Relaxed structures: Ag(111) on Ta-ended TaN(10−12) (tungsten carbide structure)

The metal film is strained to fit the substrate, and the learned potential PET-MAD placed it. DFT then relaxed the substrate's upper half and the film's two nearest planes, with the rest of the film rigid.

The substrate's slab alone (35 N and 35 Ta atoms), relaxed in r2SCAN+rVV10:
70
Lattice="-5.2145 2.6183 0 -6.5735 -13.0915 0 0 0 28.6708" pbc="T T F"
N -6.407 -11.536 5.5
N -5.092 -8.918 5.5
N -3.777 -6.3 5.5
N -2.462 -3.681 5.5
N -1.148 -1.063 5.5
Ta -6.61 -9.795 6.269
Ta -5.296 -7.176 6.269
Ta -3.981 -4.558 6.269
Ta -2.666 -1.94 6.269
Ta -1.351 0.678 6.269
N -8.481 -8.855 6.782
N -7.166 -6.237 6.782
N -5.852 -3.619 6.782
N -4.537 -1 6.782
N -3.222 1.618 6.782
Ta -10.4 -9.531 7.394
Ta -9.085 -6.913 7.394
Ta -7.77 -4.294 7.394
Ta -6.456 -1.676 7.394
Ta -5.141 0.942 7.394
N -7.187 -11.144 8.01
N -5.872 -8.526 8.01
N -4.557 -5.907 8.01
N -3.243 -3.289 8.01
N -1.928 -0.671 8.01
Ta -7.811 -9.191 8.775
Ta -6.497 -6.573 8.775
Ta -5.182 -3.955 8.775
Ta -3.867 -1.337 8.775
Ta -2.553 1.282 8.775
N -9.749 -8.218 9.154
N -8.435 -5.6 9.154
N -7.12 -2.982 9.154
N -5.805 -0.364 9.154
N -4.491 2.255 9.154
Ta -6.479 -11.5 9.999
Ta -5.164 -8.881 9.999
Ta -3.85 -6.263 9.999
Ta -2.535 -3.645 9.999
Ta -1.22 -1.026 9.999
N -8.422 -10.524 10.458
N -7.107 -7.906 10.458
N -5.792 -5.287 10.458
N -4.478 -2.669 10.458
N -3.163 -0.051 10.458
Ta -9.057 -8.566 11.257
Ta -7.742 -5.948 11.257
Ta -6.428 -3.329 11.257
Ta -5.113 -0.711 11.257
Ta -3.798 1.907 11.257
N -5.788 -10.208 11.678
N -4.473 -7.59 11.678
N -3.158 -4.972 11.678
N -1.843 -2.353 11.678
N -0.529 0.265 11.678
Ta -7.748 -10.863 12.565
Ta -6.433 -8.244 12.565
Ta -5.118 -5.626 12.565
Ta -3.804 -3.008 12.565
Ta -2.489 -0.389 12.565
N -9.716 -9.874 12.856
N -8.401 -7.256 12.856
N -7.087 -4.638 12.856
N -5.772 -2.019 12.856
N -4.457 0.599 12.856
Ta -10.366 -7.911 13.656
Ta -9.051 -5.293 13.656
Ta -7.736 -2.674 13.656
Ta -6.422 -0.056 13.656
Ta -5.107 2.562 13.656

The strained film alone (48 Ag atoms), relaxed in r2SCAN+rVV10:
48
Lattice="-5.2145 2.6183 0 -6.5735 -13.0915 0 0 0 28.6708" pbc="T T F"
Ag -6.195 -10.555 15.882
Ag -8.802 -9.246 15.882
Ag -6.403 -7.718 15.882
Ag -9.011 -6.409 15.882
Ag -4.004 -6.191 15.882
Ag -6.611 -4.882 15.882
Ag -4.212 -3.355 15.882
Ag -6.819 -2.045 15.882
Ag -1.813 -1.827 15.882
Ag -4.42 -0.518 15.882
Ag -2.021 1.009 15.882
Ag -4.628 2.318 15.882
Ag -7.842 -10.585 18.235
Ag -10.449 -9.276 18.235
Ag -5.443 -9.058 18.235
Ag -8.05 -7.749 18.235
Ag -5.651 -6.221 18.235
Ag -8.258 -4.912 18.235
Ag -3.252 -4.694 18.235
Ag -5.859 -3.385 18.235
Ag -3.46 -1.857 18.235
Ag -6.067 -0.548 18.235
Ag -1.061 -0.33 18.235
Ag -3.668 0.979 18.235
Ag -6.87 -11.901 20.589
Ag -9.477 -10.592 20.589
Ag -7.078 -9.064 20.589
Ag -9.685 -7.755 20.589
Ag -4.679 -7.537 20.589
Ag -7.286 -6.228 20.589
Ag -4.887 -4.701 20.589
Ag -7.494 -3.392 20.589
Ag -2.488 -3.173 20.589
Ag -5.095 -1.864 20.589
Ag -2.696 -0.337 20.589
Ag -5.303 0.972 20.589
Ag -8.539 -11.974 22.942
Ag -11.146 -10.665 22.942
Ag -6.14 -10.446 22.942
Ag -8.747 -9.137 22.942
Ag -6.348 -7.61 22.942
Ag -8.955 -6.301 22.942
Ag -3.948 -6.082 22.942
Ag -6.556 -4.773 22.942
Ag -4.156 -3.246 22.942
Ag -6.764 -1.937 22.942
Ag -1.757 -1.719 22.942
Ag -4.364 -0.41 22.942
